Relaxed structures: Cm InGa3N4(010) [wurtzite (11-20)] on Cmc21 Ca3Ti2O7(100)

1 cell of InGa3N4(010) on 2 of Ca3Ti2O7(100), with [001] along [010]; the film is strained by +1.9% and −4.9% in the plane and +1.6% along its normal. The learned potential PET-MAD placed the film on the substrate, for up to three pairs of terminations. DFT then relaxed up to 6 Å on each side of the interface, with the rest of the substrate held and the rest of the film rigid, and the same atoms of each slab alone.

The interface (24 Ca, 42 Ga, 14 In, 56 N, 56 O and 16 Ti atoms), relaxed in r2SCAN+rVV10:
208
Lattice="5.3996 0 0 0 10.8714 0 0 0 56" pbc="T T F"
O 3.705 0.065 7.568
O 1.698 2.784 7.568
O 3.705 5.501 7.568
O 1.698 8.219 7.568
Ca 1.457 0.459 7.779
Ca 3.951 3.181 7.78
Ca 1.457 5.895 7.779
Ca 3.951 8.617 7.78
O 5.151 1.801 9.191
O 0.252 4.52 9.192
O 5.151 7.237 9.191
O 0.252 9.956 9.192
Ti 4.054 0.261 9.424
Ti 1.35 2.978 9.422
Ti 4.054 5.697 9.424
Ti 1.35 8.413 9.422
O 2.455 1.294 9.724
O 2.946 4.013 9.725
O 2.455 6.73 9.724
O 2.946 9.449 9.725
Ca 1.363 0.009 11.386
O 4.432 0.291 11.371
Ca 4.04 2.73 11.387
O 0.969 3.008 11.372
Ca 1.363 5.445 11.386
O 4.432 5.726 11.371
Ca 4.04 8.165 11.387
O 0.969 8.444 11.372
O 2.491 1.343 12.996
O 2.909 4.061 12.996
O 2.491 6.779 12.996
O 2.909 9.497 12.996
Ti 4.052 0.228 13.29
Ti 1.348 2.946 13.29
Ti 4.052 5.664 13.29
Ti 1.348 8.381 13.29
O 5.189 1.768 13.528
O 0.211 4.486 13.528
O 5.189 7.203 13.528
O 0.211 9.921 13.528
Ca 1.393 0.407 15.002
Ca 4.006 3.125 15.002
Ca 1.393 5.843 15.002
Ca 4.006 8.561 15.002
O 3.713 0.103 15.197
O 1.687 2.821 15.197
O 3.713 5.539 15.197
O 1.687 8.257 15.197
O 1.013 0.103 17.23
O 4.387 2.821 17.23
O 1.013 5.539 17.23
O 4.387 8.257 17.23
Ca 4.093 0.407 17.424
Ca 1.306 3.125 17.424
Ca 4.093 5.843 17.424
Ca 1.306 8.561 17.424
O 2.489 1.768 18.898
O 2.911 4.486 18.898
O 2.489 7.203 18.898
O 2.911 9.921 18.898
Ti 1.352 0.228 19.136
Ti 4.048 2.946 19.136
Ti 1.352 5.664 19.136
Ti 4.048 8.381 19.136
O 5.191 1.343 19.431
O 0.209 4.061 19.431
O 5.191 6.779 19.431
O 0.209 9.497 19.431
O 3.654 3.016 21.045
Ca 4.079 0.001 21.062
O 1.737 0.274 21.051
Ca 1.316 2.724 21.05
Ca 4.084 5.462 21.088
O 1.733 5.726 21.075
Ca 1.311 8.154 21.075
O 3.665 8.417 21.067
O 5.211 1.366 22.659
O 0.192 4.093 22.674
O 0.159 9.555 22.687
O 5.245 6.839 22.751
Ti 1.363 0.245 22.966
Ti 4.02 2.936 22.95
Ti 1.377 5.636 23.012
Ti 4.009 8.392 22.98
O 2.465 1.785 23.152
O 2.939 4.501 23.229
O 2.512 7.192 23.229
O 2.89 9.925 23.182
Ca 1.212 3.06 24.646
Ca 1.226 8.57 24.614
Ca 4.166 0.308 24.702
Ca 4.147 5.916 24.708
O 4.37 2.7 24.814
O 1.074 0.108 24.933
O 1.042 5.449 24.945
O 4.336 8.334 24.938
N 1.84 7.789 26.607
In 3.632 3.213 26.742
Ga 1.761 0.529 26.821
N 1.684 2.426 26.777
N 3.564 5.293 26.807
Ga 1.764 5.904 26.802
Ga 3.535 8.636 26.771
N 3.496 10.567 26.837
In 0.917 8.61 28.294
Ga 4.409 0.379 28.403
N 4.556 2.312 28.354
Ga 0.892 3.117 28.378
N 0.842 5.147 28.371
Ga 4.428 5.92 28.392
N 4.346 7.878 28.357
N 0.857 10.728 28.391
Ga 1.738 0.487 30.035
N 1.64 2.446 30.045
In 3.609 3.186 30.015
N 3.593 5.311 30.05
Ga 1.734 5.834 30.033
N 1.808 7.767 29.998
Ga 3.55 8.559 30.022
N 3.548 10.575 30.055
Ga 4.435 0.384 31.679
N 4.515 2.32 31.681
Ga 0.847 3.127 31.68
N 0.861 5.142 31.679
Ga 4.442 5.928 31.679
N 4.322 7.889 31.68
In 0.894 8.617 31.681
N 0.901 10.749 31.68
Ga 1.742 0.492 33.338
N 1.623 2.453 33.338
In 3.594 3.182 33.339
N 3.6 5.313 33.338
Ga 1.735 5.819 33.337
N 1.815 7.756 33.339
Ga 3.546 8.562 33.338
N 3.561 10.578 33.338
Ga 4.435 0.384 34.996
N 4.515 2.32 34.997
Ga 0.847 3.127 34.996
N 0.861 5.142 34.996
Ga 4.442 5.928 34.996
N 4.322 7.889 34.997
In 0.894 8.617 34.997
N 0.901 10.749 34.996
Ga 1.742 0.492 36.654
N 1.623 2.453 36.655
In 3.594 3.182 36.656
N 3.6 5.313 36.654
Ga 1.735 5.819 36.654
N 1.815 7.756 36.656
Ga 3.546 8.562 36.655
N 3.561 10.578 36.654
Ga 4.435 0.384 38.312
N 4.515 2.32 38.314
Ga 0.847 3.127 38.313
N 0.861 5.142 38.313
Ga 4.442 5.928 38.313
N 4.322 7.889 38.313
In 0.894 8.617 38.314
N 0.901 10.749 38.313
Ga 1.742 0.492 39.971
N 1.623 2.453 39.971
In 3.594 3.182 39.972
N 3.6 5.313 39.971
Ga 1.735 5.819 39.971
N 1.815 7.756 39.972
Ga 3.546 8.562 39.971
N 3.561 10.578 39.971
Ga 4.435 0.384 41.629
N 4.515 2.32 41.63
Ga 0.847 3.127 41.63
N 0.861 5.142 41.629
Ga 4.442 5.928 41.629
N 4.322 7.889 41.63
In 0.894 8.617 41.63
N 0.901 10.749 41.629
Ga 1.742 0.492 43.287
N 1.623 2.453 43.288
In 3.594 3.182 43.289
N 3.6 5.313 43.288
Ga 1.735 5.819 43.287
N 1.815 7.756 43.289
Ga 3.546 8.562 43.288
N 3.561 10.578 43.287
Ga 4.453 0.4 44.908
Ga 0.831 3.127 44.927
N 0.863 5.147 44.911
Ga 4.455 5.926 44.899
N 0.914 10.739 44.927
N 4.483 2.339 44.992
N 4.321 7.887 44.952
In 0.908 8.607 44.976
N 3.576 5.282 46.525
Ga 1.78 0.447 46.604
N 1.602 2.409 46.587
Ga 1.748 5.825 46.574
N 3.597 10.576 46.588
In 3.542 3.164 46.718
N 1.821 7.767 46.693
Ga 3.574 8.541 46.657
Ga 4.625 6.013 47.946
Ga 4.655 0.565 47.986
Ga 0.641 3.232 48.031
N 0.827 5.074 48.101
N 0.951 10.722 48.229
N 4.327 7.801 48.292
In 0.804 8.686 48.3
N 4.461 2.346 48.445

The strained slab of Cm InGa3N4(010) [wurtzite (11-20)] alone (42 Ga, 14 In and 56 N atoms), relaxed in r2SCAN+rVV10:
112
Lattice="5.3996 0 0 0 10.8714 0 0 0 35.84" pbc="T T F"
N 1.756 7.793 6.958
N 1.63 2.382 7.127
In 3.508 3.259 7.081
N 3.638 5.297 7.183
N 3.514 10.524 7.303
Ga 1.948 6.014 7.424
Ga 3.334 8.68 7.369
Ga 1.916 0.594 7.463
N 4.513 2.344 8.702
In 0.831 8.609 8.684
Ga 4.441 0.404 8.825
Ga 0.866 3.119 8.751
N 0.886 5.147 8.82
Ga 4.472 5.887 8.803
N 4.294 7.848 8.818
N 0.865 10.723 8.879
In 3.6 3.177 10.423
N 1.771 7.78 10.412
Ga 1.745 0.496 10.504
N 1.615 2.456 10.456
N 3.604 5.307 10.482
Ga 1.746 5.842 10.495
Ga 3.519 8.567 10.474
N 3.554 10.59 10.493
Ga 4.426 0.39 12.115
N 4.506 2.326 12.117
Ga 0.838 3.133 12.116
N 0.852 5.149 12.116
Ga 4.433 5.934 12.116
N 4.313 7.895 12.116
In 0.885 8.624 12.117
N 0.892 10.755 12.116
Ga 1.733 0.498 13.774
N 1.614 2.46 13.774
In 3.585 3.188 13.775
N 3.591 5.319 13.774
Ga 1.726 5.826 13.774
N 1.806 7.762 13.775
Ga 3.537 8.569 13.774
N 3.551 10.585 13.774
Ga 4.426 0.39 15.432
N 4.506 2.326 15.433
Ga 0.838 3.133 15.433
N 0.852 5.149 15.432
Ga 4.433 5.934 15.432
N 4.313 7.895 15.433
In 0.885 8.624 15.433
N 0.892 10.755 15.432
Ga 1.733 0.498 17.09
N 1.614 2.46 17.091
In 3.585 3.188 17.092
N 3.591 5.319 17.091
Ga 1.726 5.826 17.09
N 1.806 7.762 17.092
Ga 3.537 8.569 17.091
N 3.551 10.585 17.09
Ga 4.426 0.39 18.748
N 4.506 2.326 18.75
Ga 0.838 3.133 18.749
N 0.852 5.149 18.749
Ga 4.433 5.934 18.749
N 4.313 7.895 18.749
N 0.892 10.755 18.749
In 0.885 8.624 18.75
Ga 1.733 0.498 20.407
N 1.614 2.46 20.407
In 3.585 3.188 20.408
N 3.591 5.319 20.407
Ga 1.726 5.826 20.407
N 1.806 7.762 20.408
Ga 3.537 8.569 20.407
N 3.551 10.585 20.407
Ga 4.426 0.39 22.065
N 4.506 2.326 22.066
Ga 0.838 3.133 22.066
N 0.852 5.149 22.065
Ga 4.433 5.934 22.065
N 4.313 7.895 22.066
In 0.885 8.624 22.067
N 0.892 10.755 22.065
Ga 1.733 0.498 23.724
N 1.614 2.46 23.724
In 3.585 3.188 23.725
N 3.591 5.319 23.724
Ga 1.726 5.826 23.723
N 1.806 7.762 23.725
Ga 3.537 8.569 23.724
N 3.551 10.585 23.724
Ga 4.444 0.406 25.344
N 0.854 5.153 25.348
Ga 4.446 5.932 25.335
N 4.474 2.345 25.428
Ga 0.822 3.133 25.363
N 4.312 7.893 25.388
In 0.899 8.613 25.412
N 0.905 10.746 25.363
Ga 1.77 0.453 27.041
N 1.593 2.416 27.023
N 3.567 5.289 26.962
Ga 1.739 5.832 27.011
N 3.588 10.583 27.024
N 1.812 7.773 27.129
Ga 3.565 8.547 27.093
In 3.533 3.17 27.154
Ga 4.646 0.571 28.422
Ga 4.615 6.019 28.383
Ga 0.632 3.239 28.467
N 0.818 5.08 28.537
N 4.317 7.808 28.728
In 0.795 8.693 28.736
N 0.942 10.728 28.665
N 4.452 2.353 28.881
